Relaxed structures from a DFT study of As on O's site in Ta2O5 (C2/c)

They can include metastable forms and reference structures, such as a clean host or a free molecule. Learned potentials proposed many of the starting structures, and made any amorphous part.

A periodic cell (AsO49Ta20, charge -1), relaxed in r2SCAN:
70
Lattice="6.4114 -7.3006 0.0282 -7.7548 -2.4335 5.341 -5.068 -7.3006 -5.3974" pbc="T T T"
Ta -0.842 -13.33 -4.118
As -5.402 -7.544 -4.058
Ta -3.639 -10.98 -3.952
Ta -3.549 -6.031 -3.945
O -1.781 -10.078 -3.388
O -1.929 -14.884 -3.344
O 2.128 -11.88 -2.815
O -7.163 -9.917 -2.652
O -4.257 -9.628 -2.697
O -0.735 -12.406 -2.529
O -0.727 -7.564 -2.54
O -3.237 -11.88 -2.026
O 3.121 -9.36 -1.993
O -3.195 -6.952 -1.974
Ta -7.866 -8.482 -1.456
O -6.079 -12.634 -1.366
Ta -1.437 -10.91 -1.435
O 0.342 -10.206 -1.35
Ta -1.414 -6.066 -1.408
Ta -4.308 -13.371 -1.285
Ta 2.123 -10.894 -1.253
Ta -4.315 -8.43 -1.286
Ta 2.093 -6.049 -1.291
O 0.335 -5.299 -1.332
O -6.109 -7.775 -1.201
O -2.473 -14.257 -0.675
O -8.86 -11.838 -0.735
O -2.442 -9.365 -0.687
O 3.873 -6.934 -0.72
O -2.494 -4.563 -0.699
O -4.983 -14.857 -0.177
O 1.408 -7.562 -0.161
O -4.985 -5.113 -0.166
O -4.937 -9.965 -0.146
O 1.413 -2.625 -0.074
O -1.501 -2.32 -0.005
O -7.865 -14.319 0.108
O -1.435 -11.875 0.133
O -7.803 -9.494 0.074
O -1.411 -7.014 0.173
O -10.232 -10.039 0.604
O -3.952 -12.506 0.669
O -3.942 -7.627 0.655
O 2.378 -5.202 0.651
O -3.975 -2.773 0.666
Ta -8.522 -10.957 1.226
Ta -2.1 -8.541 1.242
Ta -8.523 -6.063 1.237
Ta -2.128 -3.687 1.237
O -6.733 -11.68 1.291
O -0.342 -9.245 1.323
O -6.748 -6.782 1.338
O -0.352 -4.379 1.348
Ta -4.974 -10.955 1.393
Ta 1.441 -8.501 1.42
Ta -4.978 -6.088 1.392
O -3.142 -10.06 2.004
O -9.455 -7.627 2
O -3.127 -5.216 1.99
O -5.683 -9.452 2.487
O -5.602 -4.612 2.541
O 0.678 -7.042 2.556
O -2.118 -7.569 2.819
O -8.539 -5.074 2.771
O -4.625 -6.957 3.339
O -4.62 -2.087 3.348
O -0.964 -10.224 3.86
Ta -2.774 -6.067 3.927
Ta -2.77 -10.857 3.953
Ta -5.617 -3.612 4.096

A periodic cell (AsO49Ta20, charge +1), relaxed in r2SCAN:
70
Lattice="6.4114 -7.3006 0.0282 -7.7548 -2.4335 5.341 -5.068 -7.3006 -5.3974" pbc="T T T"
As -5.308 -7.593 -4.303
Ta -0.918 -13.308 -4.124
Ta -3.648 -10.958 -3.94
Ta -3.432 -5.913 -3.949
O -1.887 -14.905 -3.374
O -1.753 -10.079 -3.391
O 2.086 -11.908 -2.827
O -4.219 -9.554 -2.716
O -7.184 -9.953 -2.648
O -0.712 -12.454 -2.526
O -0.729 -7.57 -2.525
O -3.227 -11.851 -2.031
O 3.101 -9.408 -2.026
O -3.23 -6.948 -2.005
Ta -1.426 -10.889 -1.459
Ta -7.842 -8.486 -1.477
O -6.032 -7.76 -1.537
O -6.075 -12.645 -1.367
O 0.348 -10.202 -1.352
Ta -1.414 -6.09 -1.379
Ta -4.289 -13.348 -1.309
Ta 2.086 -6.071 -1.305
O 0.327 -5.321 -1.318
Ta 2.095 -10.943 -1.215
Ta -4.266 -8.45 -1.223
O -2.451 -14.246 -0.69
O -8.899 -11.803 -0.747
O -2.414 -9.371 -0.663
O 3.871 -6.949 -0.733
O -2.503 -4.582 -0.696
O -4.968 -14.867 -0.21
O -4.966 -9.966 -0.161
O 1.399 -7.579 -0.157
O -5.006 -5.135 -0.155
O 1.438 -2.651 -0.078
O -1.566 -2.309 -0.016
O -7.871 -14.322 0.122
O -1.403 -11.868 0.111
O -7.754 -9.453 0.073
O -1.408 -7.033 0.201
O -10.209 -10.001 0.614
O -3.94 -12.512 0.664
O -3.958 -7.622 0.681
O 2.397 -5.216 0.662
O -3.997 -2.792 0.658
Ta -8.52 -10.932 1.229
Ta -8.475 -6.029 1.191
Ta -2.135 -3.704 1.241
O -6.751 -11.7 1.251
Ta -2.093 -8.542 1.28
O -6.736 -6.806 1.306
Ta -5.008 -10.979 1.369
Ta 1.433 -8.514 1.421
Ta -4.978 -6.082 1.434
O -0.349 -4.366 1.354
O -0.35 -9.273 1.452
O -3.149 -10.065 1.987
O -9.426 -7.606 2.009
O -3.157 -5.213 2.01
O -5.688 -9.479 2.479
O 0.718 -7.017 2.536
O -5.676 -4.562 2.561
O -8.453 -5.024 2.742
O -2.135 -7.569 2.854
O -4.648 -6.944 3.355
O -4.616 -2.071 3.366
Ta -2.89 -10.934 3.879
Ta -2.773 -6.065 3.939
Ta -5.597 -3.61 4.131
O -7.507 -2.886 4.411

A periodic cell (AsO49Ta20, charge +3), relaxed in r2SCAN:
70
Lattice="6.4114 -7.3006 0.0282 -7.7548 -2.4335 5.341 -5.068 -7.3006 -5.3974" pbc="T T T"
As -5.442 -7.714 -4.578
Ta -1.033 -13.288 -4.121
Ta -3.705 -10.934 -3.926
Ta -3.286 -5.969 -3.895
O -1.836 -14.935 -3.365
O -1.781 -10.077 -3.375
O 2.04 -12.023 -2.816
O -4.31 -9.453 -2.816
O -7.185 -9.981 -2.577
O -0.746 -12.458 -2.516
O -0.751 -7.546 -2.518
O -3.274 -11.83 -2.026
O 3.112 -9.433 -2.017
O -3.234 -6.936 -1.993
Ta -1.432 -10.865 -1.491
O -6.057 -7.757 -1.481
O 0.351 -10.213 -1.36
Ta -7.852 -8.497 -1.444
Ta -4.29 -13.373 -1.28
O -6.073 -12.678 -1.345
Ta -1.383 -6.053 -1.346
Ta 2.081 -6.102 -1.34
O 0.335 -5.305 -1.349
Ta 2.077 -11.009 -1.245
Ta -4.295 -8.44 -1.232
O 3.822 -6.978 -0.783
O -2.446 -14.237 -0.656
O -8.9 -11.837 -0.728
O -2.433 -9.361 -0.685
O -2.411 -4.451 -0.699
O -4.975 -9.997 -0.214
O -4.963 -14.901 -0.134
O 1.386 -7.563 -0.148
O -4.939 -5.138 -0.126
O 1.416 -2.641 -0.083
O -7.803 -14.427 0.13
O -1.391 -11.811 0.142
O -7.785 -9.465 0.113
O -1.399 -6.994 0.225
O -1.317 -1.905 0.299
O -10.245 -10.044 0.636
O 2.365 -5.206 0.65
O -3.91 -2.753 0.628
O -3.932 -12.509 0.673
O -3.954 -7.642 0.675
Ta -8.431 -5.961 1.148
Ta -2.076 -8.519 1.25
O -6.765 -11.75 1.258
Ta -5.044 -10.991 1.317
Ta -8.511 -10.943 1.252
O -6.727 -6.808 1.29
O -0.386 -4.341 1.319
Ta -2.186 -3.688 1.289
O -0.341 -9.278 1.411
Ta 1.426 -8.522 1.417
Ta -4.971 -6.119 1.462
O -3.136 -10.079 1.982
O -9.436 -7.592 1.985
O -3.128 -5.2 2.037
O -5.696 -9.5 2.436
O -5.673 -4.576 2.542
O 0.759 -7.041 2.559
O -2.135 -7.576 2.837
O -8.474 -5.099 2.818
O -4.636 -6.959 3.353
O -4.621 -2.086 3.372
Ta -2.961 -10.942 3.749
Ta -2.759 -6.104 3.977
Ta -5.582 -3.644 4.115
O -1.129 -10.16 4.346

A periodic cell (AsO49Ta20, atomic moments summing to 0.6 μB), relaxed in r2SCAN:
70
Lattice="6.4114 -7.3006 0.0282 -7.7548 -2.4335 5.341 -5.068 -7.3006 -5.3974" pbc="T T T"
Ta -0.914 -13.284 -4.11
As -5.395 -7.536 -4.077
Ta -3.481 -5.98 -3.961
Ta -3.652 -10.955 -3.945
O -1.918 -14.882 -3.351
O -1.773 -10.082 -3.382
O 2.123 -11.896 -2.823
O -7.165 -9.926 -2.661
O -4.247 -9.585 -2.695
O -0.729 -12.427 -2.509
O -0.733 -7.574 -2.54
O -3.237 -11.865 -2.028
O 3.113 -9.392 -2.013
O -3.214 -6.964 -1.976
Ta -7.855 -8.493 -1.468
O -6.079 -12.642 -1.365
Ta -1.433 -10.899 -1.432
Ta -1.417 -6.09 -1.393
Ta -4.301 -13.36 -1.304
O 0.346 -10.212 -1.348
O -6.064 -7.777 -1.348
Ta 2.095 -6.07 -1.303
O 0.333 -5.326 -1.336
Ta 2.115 -10.922 -1.241
Ta -4.276 -8.458 -1.222
O -2.471 -14.264 -0.686
O -8.876 -11.83 -0.737
O -2.428 -9.373 -0.662
O 3.887 -6.949 -0.719
O -2.49 -4.574 -0.697
O -4.989 -14.875 -0.204
O 1.409 -7.573 -0.163
O -4.983 -5.13 -0.16
O -4.95 -9.984 -0.143
O 1.415 -2.619 -0.069
O -1.51 -2.308 -0.016
O -7.877 -14.316 0.12
O -1.425 -11.881 0.127
O -7.782 -9.483 0.072
O -1.41 -7.032 0.19
O -10.23 -10.023 0.6
O 2.366 -5.199 0.649
O -3.95 -12.527 0.661
O -3.942 -7.637 0.683
O -3.976 -2.781 0.656
Ta -8.525 -10.958 1.221
Ta -8.498 -6.07 1.207
Ta -2.128 -3.69 1.228
O -6.748 -11.701 1.277
Ta -2.086 -8.546 1.277
O -6.737 -6.809 1.309
Ta -4.991 -10.99 1.39
O -0.335 -9.263 1.367
Ta 1.444 -8.509 1.416
Ta -4.977 -6.089 1.412
O -0.351 -4.374 1.351
O -3.144 -10.076 1.988
O -9.45 -7.634 2.005
O -3.135 -5.214 2
O -5.68 -9.478 2.482
O 0.692 -7.036 2.544
O -5.638 -4.605 2.544
O -8.517 -5.086 2.749
O -2.118 -7.573 2.846
O -4.631 -6.958 3.346
O -4.612 -2.087 3.349
Ta -2.809 -10.897 3.902
Ta -2.778 -6.061 3.931
O -1.009 -10.22 3.99
Ta -5.625 -3.607 4.096

A periodic cell (AsO49Ta20, charge +2, atomic moments summing to 0.7 μB), relaxed in r2SCAN:
70
Lattice="6.4114 -7.3006 0.0282 -7.7548 -2.4335 5.341 -5.068 -7.3006 -5.3974" pbc="T T T"
As -5.283 -7.479 -4.435
Ta -1.04 -13.305 -4.131
Ta -3.697 -10.916 -3.927
Ta -3.291 -5.905 -3.933
O -1.865 -14.936 -3.376
O -1.777 -10.067 -3.389
O 2.077 -11.976 -2.828
O -4.299 -9.428 -2.827
O -7.189 -9.964 -2.614
O -0.755 -12.455 -2.542
O -0.725 -7.563 -2.514
O -3.268 -11.808 -2.033
O 3.109 -9.433 -2.023
O -3.212 -6.94 -2.001
Ta -1.431 -10.866 -1.484
Ta -7.843 -8.49 -1.459
O -6.047 -7.744 -1.49
O -6.075 -12.671 -1.357
O 0.351 -10.209 -1.376
Ta -4.283 -13.353 -1.305
Ta -1.395 -6.087 -1.337
Ta 2.072 -6.092 -1.339
O 0.331 -5.313 -1.307
Ta 2.085 -10.987 -1.234
Ta -4.282 -8.422 -1.233
O -2.44 -14.235 -0.681
O -8.897 -11.828 -0.733
O -2.429 -9.363 -0.688
O 3.834 -6.964 -0.747
O -2.478 -4.557 -0.69
O -4.951 -14.871 -0.183
O -4.955 -9.986 -0.213
O 1.393 -7.579 -0.15
O -4.991 -5.148 -0.152
O 1.416 -2.655 -0.094
O -7.838 -14.398 0.123
O -1.387 -11.836 0.109
O -7.763 -9.461 0.092
O -1.527 -2.226 0.077
O -1.399 -7.034 0.23
O -10.207 -10.016 0.625
O -3.926 -12.512 0.667
O -3.956 -7.632 0.671
O 2.364 -5.199 0.662
O -3.992 -2.801 0.651
Ta -8.492 -10.939 1.249
Ta -8.431 -5.978 1.177
O -6.739 -11.722 1.253
Ta -4.997 -10.976 1.332
Ta -2.101 -8.558 1.276
O -6.721 -6.803 1.313
Ta -2.158 -3.694 1.262
O -0.358 -9.293 1.439
Ta 1.416 -8.538 1.415
Ta -4.961 -6.091 1.447
O -0.37 -4.366 1.359
O -3.161 -10.076 1.983
O -9.374 -7.581 2.021
O -3.149 -5.223 2.029
O -5.701 -9.489 2.444
O 0.746 -7.03 2.545
O -5.669 -4.562 2.553
O -8.436 -5.016 2.766
O -2.135 -7.592 2.853
O -4.646 -6.961 3.358
O -4.622 -2.077 3.373
Ta -2.94 -10.97 3.878
Ta -2.761 -6.104 3.956
Ta -5.564 -3.637 4.131
O -7.521 -2.873 4.449

A periodic cell (AsO49Ta20, charge +5), relaxed in r2SCAN:
70
Lattice="6.4114 -7.3006 0.0282 -7.7548 -2.4335 5.341 -5.068 -7.3006 -5.3974" pbc="T T T"
Ta -1.05 -13.234 -4.153
Ta -3.698 -10.929 -3.938
Ta -3.299 -5.938 -3.909
As -5.942 -8.474 -3.687
O -1.785 -14.915 -3.392
O -1.862 -10.053 -3.362
O -4.451 -9.283 -2.992
O -6.989 -9.729 -2.85
O 2.005 -12.025 -2.834
O -0.807 -12.446 -2.522
O -0.753 -7.581 -2.548
O -3.328 -11.758 -2.035
O 3.141 -9.432 -2.026
O -3.266 -6.953 -2.025
Ta -1.458 -10.877 -1.471
O -6.054 -7.831 -1.496
O -6.093 -12.654 -1.369
O 0.324 -10.204 -1.396
Ta -7.952 -8.467 -1.376
Ta -1.343 -6.138 -1.401
Ta 2.11 -6.126 -1.356
Ta -4.334 -13.35 -1.301
Ta 2.059 -10.948 -1.301
O 0.37 -5.35 -1.35
Ta -4.248 -8.393 -1.059
O -2.427 -14.215 -0.67
O -8.881 -11.87 -0.678
O -2.467 -9.343 -0.706
O -2.396 -4.505 -0.723
O 3.95 -6.971 -0.649
O -4.938 -14.879 -0.166
O -4.961 -10.018 -0.221
O 1.451 -7.569 -0.158
O -4.903 -5.108 -0.117
O 1.425 -2.69 -0.125
O -7.829 -9.489 0.12
O -7.713 -14.449 0.168
O -1.399 -11.784 0.163
O -1.407 -7.013 0.205
O -1.298 -2.095 0.2
O -10.372 -10.064 0.642
O -3.896 -2.775 0.614
O -3.925 -12.521 0.652
O -3.957 -7.619 0.69
O 2.395 -5.179 0.692
Ta -2.218 -3.856 1.12
Ta -8.513 -11.01 1.215
Ta -8.44 -5.94 1.174
O -6.76 -11.745 1.285
Ta -5.007 -11.016 1.343
Ta -2.033 -8.529 1.293
O -6.739 -6.819 1.261
O -0.301 -9.276 1.371
Ta 1.46 -8.538 1.401
O -0.383 -4.349 1.352
Ta -5.031 -6.049 1.477
O -3.12 -10.075 1.984
O -9.451 -7.604 1.958
O -3.12 -5.195 2.087
O -5.654 -9.497 2.431
O -5.668 -4.571 2.543
O 0.816 -7.058 2.56
O -8.487 -5.139 2.836
O -2.099 -7.572 2.85
O -4.514 -2.129 3.349
O -4.61 -6.974 3.367
Ta -2.803 -10.884 3.79
Ta -2.774 -6.115 4.004
O -1.04 -10.205 4.091
Ta -5.665 -3.619 4.136

A periodic cell (AsO49Ta20, charge +4, atomic moments summing to 0.7 μB), relaxed in r2SCAN:
70
Lattice="6.4114 -7.3006 0.0282 -7.7548 -2.4335 5.341 -5.068 -7.3006 -5.3974" pbc="T T T"
Ta -1.062 -13.291 -4.126
As -5.424 -8.142 -4.079
Ta -3.691 -10.956 -3.935
Ta -3.325 -5.952 -3.935
O -1.834 -14.936 -3.361
O -1.871 -10.038 -3.348
O -4.541 -9.262 -2.991
O 2.023 -12.023 -2.826
O -7.184 -9.954 -2.629
O -0.824 -12.442 -2.531
O -0.766 -7.557 -2.538
O -3.341 -11.747 -2.031
O 3.139 -9.43 -2.029
O -3.274 -6.966 -2.024
Ta -1.438 -10.851 -1.467
O 0.349 -10.226 -1.37
Ta -7.865 -8.512 -1.439
O -6.052 -7.775 -1.404
Ta -1.38 -6.075 -1.378
Ta 2.106 -6.141 -1.355
Ta -4.304 -13.367 -1.308
O -6.086 -12.687 -1.34
Ta 2.106 -10.978 -1.271
O 0.364 -5.358 -1.346
Ta -4.283 -8.394 -1.068
O -2.448 -14.236 -0.689
O -8.888 -11.881 -0.689
O -2.464 -9.345 -0.7
O 3.939 -6.99 -0.663
O -2.403 -4.474 -0.705
O -4.962 -14.901 -0.182
O -4.962 -10.036 -0.237
O 1.445 -7.577 -0.159
O -4.911 -5.124 -0.114
O 1.418 -2.645 -0.076
O -1.413 -11.811 0.141
O -7.826 -9.48 0.117
O -7.749 -14.479 0.17
O -1.418 -7.005 0.202
O -1.239 -1.974 0.273
O -10.313 -10.056 0.625
O -3.887 -2.76 0.621
O -3.939 -12.532 0.656
O -3.962 -7.639 0.696
O 2.38 -5.198 0.694
Ta -8.438 -5.988 1.138
Ta -8.52 -10.965 1.23
O -6.77 -11.748 1.28
Ta -5.023 -11.033 1.326
Ta -2.036 -8.517 1.283
O -6.73 -6.825 1.285
O -0.376 -4.337 1.34
Ta -2.209 -3.755 1.281
O -0.312 -9.284 1.359
Ta 1.45 -8.535 1.414
Ta -5.005 -6.065 1.484
O -3.124 -10.078 1.97
O -9.464 -7.617 1.955
O -3.116 -5.234 2.068
O -5.656 -9.507 2.425
O 0.77 -7.029 2.527
O -5.661 -4.587 2.543
O -8.51 -5.165 2.808
O -2.108 -7.588 2.854
O -4.617 -6.989 3.375
O -4.611 -2.09 3.359
Ta -2.824 -10.907 3.739
O -1.047 -10.238 4.043
Ta -2.771 -6.121 4.02
Ta -5.634 -3.602 4.108

A periodic cell (AsO49Ta20, charge -1), relaxed in r2SCAN:
70
Lattice="6.4114 -7.3006 0.0282 -7.7548 -2.4335 5.341 -5.068 -7.3006 -5.3974" pbc="T T T"
Ta -0.806 -13.385 -4.108
O -5.394 -6.724 -3.98
Ta -3.601 -6.053 -3.99
Ta -3.672 -10.886 -3.871
O -1.797 -14.972 -3.402
O -1.776 -10.048 -3.364
O 2.268 -11.715 -3.007
O -4.257 -9.395 -2.781
O -0.865 -12.394 -2.57
O -7.309 -10.099 -2.607
O -0.674 -7.551 -2.541
O -3.142 -6.962 -2.111
O -3.292 -11.782 -1.993
O 3.186 -9.3 -2.013
Ta -7.949 -8.565 -1.483
O -6.179 -8.035 -1.515
O -6.05 -12.653 -1.357
Ta -1.462 -10.865 -1.409
Ta 2.132 -10.837 -1.361
O 0.329 -10.172 -1.376
Ta -1.406 -6.051 -1.445
Ta -4.275 -13.358 -1.279
O 0.358 -5.339 -1.288
Ta -4.308 -8.31 -1.189
Ta 2.118 -6.063 -1.2
O -2.448 -4.503 -0.755
O -2.437 -14.239 -0.697
O -8.853 -11.825 -0.719
O -2.438 -9.336 -0.683
As -5.271 -5.688 -0.737
O 3.971 -6.949 -0.634
O -4.935 -14.906 -0.239
O -4.938 -9.943 -0.172
O 1.439 -7.596 -0.146
O 1.433 -2.702 -0.108
O -7.822 -14.312 0.15
O -1.462 -11.868 0.146
O -7.872 -9.465 0.12
O -1.464 -7.008 0.14
O -1.464 -2.168 0.15
O -3.957 -12.49 0.649
O -10.346 -10.074 0.628
O -3.994 -2.821 0.603
O 2.439 -5.193 0.74
O -3.927 -7.79 0.822
Ta -8.498 -10.959 1.244
Ta -8.492 -6.104 1.241
Ta -2.149 -3.718 1.218
O -6.713 -11.637 1.305
O -0.312 -9.275 1.337
Ta -2.081 -8.526 1.288
Ta -4.932 -10.913 1.375
Ta 1.442 -8.55 1.424
O -0.348 -4.354 1.371
O -6.811 -6.886 1.5
Ta -4.97 -6.187 1.522
O -9.497 -7.656 1.939
O -3.077 -10.079 1.998
O -3.13 -5.271 1.975
O -5.599 -9.438 2.546
O 0.797 -7.021 2.533
O -5.622 -4.627 2.541
O -8.519 -5.119 2.811
O -2.052 -7.566 2.861
O -4.679 -2.11 3.328
O -4.566 -6.995 3.486
Ta -2.766 -10.927 3.955
Ta -2.758 -6.069 3.972
O -0.99 -10.213 4.054
Ta -5.651 -3.666 4.124

A periodic cell (AsO49Ta20, charge +1), relaxed in r2SCAN:
70
Lattice="6.4114 -7.3006 0.0282 -7.7548 -2.4335 5.341 -5.068 -7.3006 -5.3974" pbc="T T T"
Ta -0.762 -13.415 -4.13
Ta -3.694 -11.018 -3.964
O -5.384 -6.808 -4.045
Ta -3.628 -6.091 -3.981
O -1.788 -14.964 -3.386
O -1.756 -10.068 -3.389
O 2.183 -11.768 -2.958
O -4.257 -9.481 -2.853
O -0.788 -12.408 -2.597
O -7.247 -10.063 -2.612
O -0.796 -7.528 -2.535
O -3.249 -11.799 -2.012
O 3.197 -9.243 -2.029
O -3.316 -6.91 -2.023
Ta -1.445 -10.839 -1.547
O 0.31 -10.076 -1.462
Ta -7.873 -8.542 -1.495
O -6.092 -7.906 -1.476
Ta 2.114 -10.75 -1.421
Ta -1.45 -6.042 -1.425
Ta -4.254 -13.372 -1.292
O -6.022 -12.635 -1.321
Ta -4.288 -8.49 -1.312
O 0.322 -5.354 -1.264
Ta 2.078 -6.135 -1.162
O -2.414 -14.24 -0.704
O -8.827 -11.805 -0.682
O -2.443 -9.409 -0.68
O -2.632 -4.556 -0.731
O 3.963 -6.961 -0.641
As -5.604 -5.329 -0.405
O -4.912 -14.861 -0.187
O -4.961 -9.976 -0.206
O 1.428 -7.643 -0.155
O 1.445 -2.713 -0.099
O -1.005 -12.023 0.011
O -7.838 -9.448 0.116
O -1.455 -7.011 0.14
O -1.457 -2.23 0.096
O -7.803 -14.326 0.152
O -3.816 -12.41 0.624
O -3.98 -2.783 0.617
O -10.341 -10.066 0.665
O -3.933 -7.671 0.668
O 2.438 -5.249 0.738
Ta -8.484 -10.933 1.228
Ta -8.54 -6.118 1.23
Ta -2.216 -3.737 1.23
Ta -2.065 -8.505 1.282
O -0.392 -4.391 1.322
O -6.686 -11.605 1.352
Ta -4.913 -10.872 1.386
O -0.321 -9.272 1.35
Ta 1.447 -8.572 1.464
O -6.824 -6.934 1.519
Ta -5.016 -6.399 1.694
O -3.09 -10.026 1.981
O -9.521 -7.613 1.971
O -3.17 -5.272 2.02
O -5.59 -9.352 2.494
O 0.783 -7.011 2.523
O -5.643 -4.714 2.626
O -8.504 -5.066 2.737
O -2.089 -7.541 2.847
O -4.635 -2.103 3.338
O -4.593 -6.984 3.582
Ta -2.731 -10.913 3.967
Ta -2.723 -6.038 3.999
O -0.965 -10.196 4.057
Ta -5.63 -3.668 4.118

A periodic cell (AsO49Ta20, charge +3), relaxed in r2SCAN:
70
Lattice="6.4114 -7.3006 0.0282 -7.7548 -2.4335 5.341 -5.068 -7.3006 -5.3974" pbc="T T T"
Ta -0.682 -13.408 -4.141
Ta -3.612 -10.909 -3.984
O -5.367 -6.834 -4.033
Ta -3.605 -6.043 -4.013
O -1.759 -14.89 -3.367
O -1.781 -10.051 -3.389
O -4.352 -9.466 -2.89
O 2.061 -11.962 -2.694
O -0.731 -12.421 -2.578
O -7.08 -9.868 -2.582
O -0.75 -7.488 -2.638
O -3.287 -11.813 -2.052
O -3.236 -6.962 -2.079
O 3.082 -9.314 -2.021
O -6.16 -12.64 -1.462
Ta -1.399 -10.973 -1.476
Ta -1.406 -6.033 -1.464
Ta -4.359 -13.333 -1.391
Ta -4.175 -8.456 -1.375
Ta -7.796 -8.396 -1.449
O 0.371 -10.306 -1.251
O 0.348 -5.311 -1.292
Ta 2.2 -10.862 -1.231
O -5.98 -7.685 -1.151
Ta 2.043 -6.12 -0.964
O -8.894 -11.831 -0.779
O -2.53 -14.217 -0.743
O -2.493 -9.453 -0.732
O -2.501 -4.542 -0.672
O 3.943 -6.971 -0.635
O -5.019 -14.77 -0.171
O 1.453 -2.695 -0.194
O 1.408 -7.68 -0.147
O -7.902 -14.344 0.006
O -1.31 -7.096 0.038
O -1.382 -11.935 0.12
O -7.84 -9.46 0.054
O -1.387 -2.154 0.069
O -5.085 -9.591 0.176
O -3.708 -7.572 0.49
O -4.015 -12.403 0.571
O -10.359 -10.033 0.584
O 2.46 -5.202 0.712
O -3.858 -2.705 0.669
As -4.835 -5.219 1.03
Ta -8.535 -10.942 1.169
Ta -1.982 -8.549 1.181
Ta -8.652 -6.026 1.169
O -6.743 -11.646 1.293
O -7.09 -7.078 1.286
O -0.293 -4.381 1.331
Ta -2.003 -3.551 1.259
O -0.262 -9.316 1.353
Ta -5.386 -7.81 1.411
Ta -4.982 -11.009 1.462
Ta 1.487 -8.577 1.523
O -3.198 -5.07 1.913
O -3.153 -9.996 2.002
O -9.642 -7.572 1.974
O -5.666 -4.385 2.375
O 0.727 -7.016 2.47
O -5.736 -9.389 2.576
O -2.09 -7.529 2.713
O -8.578 -5.066 2.744
O -4.689 -7.18 3.185
O -4.56 -2.042 3.365
Ta -2.833 -6.091 3.82
Ta -2.697 -10.839 3.9
O -0.963 -10.151 4.039
Ta -5.6 -3.621 4.069

A periodic cell (AsO49Ta20, atomic moments summing to 0.6 μB), relaxed in r2SCAN:
70
Lattice="6.4114 -7.3006 0.0282 -7.7548 -2.4335 5.341 -5.068 -7.3006 -5.3974" pbc="T T T"
Ta -0.797 -13.392 -4.087
O -5.389 -6.741 -3.991
Ta -3.605 -6.056 -3.991
Ta -3.678 -10.912 -3.885
O -1.81 -14.975 -3.407
O -1.769 -10.067 -3.373
O 2.247 -11.713 -3.016
O -4.254 -9.398 -2.801
O -7.322 -10.098 -2.624
O -0.812 -12.431 -2.525
O -0.69 -7.555 -2.54
O -3.152 -6.944 -2.112
O -3.278 -11.79 -2
O 3.192 -9.276 -2.029
Ta -7.956 -8.57 -1.49
O -6.193 -8.03 -1.518
Ta -1.397 -6.051 -1.46
Ta -1.471 -10.867 -1.421
Ta 2.144 -10.784 -1.401
O 0.335 -10.196 -1.392
Ta -4.269 -13.377 -1.3
O -6.038 -12.638 -1.34
O 0.367 -5.33 -1.304
Ta -4.321 -8.328 -1.223
Ta 2.108 -6.112 -1.172
O -2.513 -4.528 -0.759
O -2.448 -14.24 -0.708
O -8.855 -11.835 -0.713
O -2.443 -9.342 -0.689
As -5.174 -5.714 -0.701
O 3.971 -6.958 -0.626
O -4.934 -14.902 -0.241
O -4.945 -9.936 -0.193
O 1.424 -7.628 -0.162
O 1.427 -2.718 -0.116
O -1.398 -11.89 0.126
O -7.883 -9.477 0.113
O -1.453 -6.995 0.131
O -1.477 -2.193 0.124
O -7.824 -14.319 0.159
O -3.934 -12.473 0.646
O -10.348 -10.082 0.628
O -4.012 -2.837 0.587
O 2.442 -5.205 0.745
O -3.925 -7.759 0.8
Ta -8.486 -10.972 1.242
Ta -8.538 -6.069 1.22
Ta -2.173 -3.735 1.214
O -6.696 -11.631 1.323
O -0.327 -9.279 1.324
Ta -2.091 -8.5 1.278
Ta -4.922 -10.882 1.363
Ta 1.426 -8.579 1.43
O -6.805 -6.869 1.431
O -0.361 -4.361 1.363
Ta -5.026 -6.227 1.651
O -9.497 -7.641 1.933
O -3.08 -10.061 1.998
O -3.16 -5.275 1.99
O -5.602 -9.415 2.533
O 0.782 -7.024 2.512
O -5.654 -4.639 2.553
O -8.519 -5.111 2.795
O -2.045 -7.554 2.861
O -4.691 -2.121 3.315
O -4.556 -7.021 3.479
Ta -2.749 -10.91 3.961
Ta -2.727 -6.066 3.987
O -0.979 -10.201 4.069
Ta -5.649 -3.663 4.156

A periodic cell (AsO49Ta20, charge +2, atomic moments summing to 0.6 μB), relaxed in r2SCAN:
70
Lattice="6.4114 -7.3006 0.0282 -7.7548 -2.4335 5.341 -5.068 -7.3006 -5.3974" pbc="T T T"
Ta -0.762 -13.408 -4.126
O -5.393 -6.831 -4.067
Ta -3.732 -11.032 -3.981
Ta -3.636 -6.127 -4.004
O -1.797 -14.971 -3.394
O -1.756 -10.068 -3.403
O 2.134 -11.81 -2.941
O -4.285 -9.487 -2.88
O -0.764 -12.431 -2.566
O -7.233 -10.043 -2.628
O -0.802 -7.518 -2.554
O 3.179 -9.226 -2.052
O -3.252 -11.802 -2.032
O -3.317 -6.92 -2.045
Ta -1.469 -10.818 -1.601
Ta 2.125 -10.729 -1.469
O 0.297 -10.096 -1.484
Ta -7.849 -8.522 -1.511
O -6.081 -7.8 -1.435
Ta -1.463 -6.04 -1.435
Ta -4.259 -13.381 -1.303
O -6.023 -12.629 -1.331
Ta -4.297 -8.492 -1.34
O 0.32 -5.371 -1.266
Ta 2.061 -6.182 -1.122
O -2.423 -14.242 -0.72
O -8.828 -11.808 -0.696
O -2.456 -9.403 -0.687
O -2.666 -4.56 -0.744
O 3.961 -6.968 -0.637
As -5.645 -5.239 -0.293
O -4.922 -14.852 -0.184
O -4.988 -9.971 -0.24
O 1.415 -7.693 -0.168
O 1.443 -2.733 -0.116
O -0.993 -12.011 0.023
O -7.833 -9.444 0.093
O -1.476 -7.013 0.129
O -1.495 -2.247 0.08
O -7.805 -14.326 0.16
O -3.815 -12.394 0.61
O -10.344 -10.077 0.64
O -3.974 -7.67 0.643
O -4.025 -2.831 0.612
O 2.426 -5.268 0.747
Ta -8.478 -10.916 1.207
Ta -8.578 -6.115 1.224
Ta -2.25 -3.753 1.229
Ta -2.062 -8.511 1.265
O -0.423 -4.407 1.297
O -6.678 -11.583 1.362
Ta -4.911 -10.835 1.366
O -0.33 -9.28 1.362
O -6.834 -6.963 1.449
Ta 1.442 -8.593 1.484
Ta -5.042 -6.529 1.783
O -3.088 -10.032 1.971
O -9.545 -7.608 1.965
O -3.211 -5.292 2.016
O -5.561 -9.277 2.469
O 0.767 -7.022 2.513
O -5.663 -4.756 2.592
O -8.517 -5.085 2.737
O -2.129 -7.544 2.831
O -4.628 -2.122 3.33
O -4.618 -6.977 3.633
Ta -2.727 -10.913 3.968
Ta -2.712 -6.041 4.002
O -0.958 -10.221 4.055
Ta -5.623 -3.705 4.089
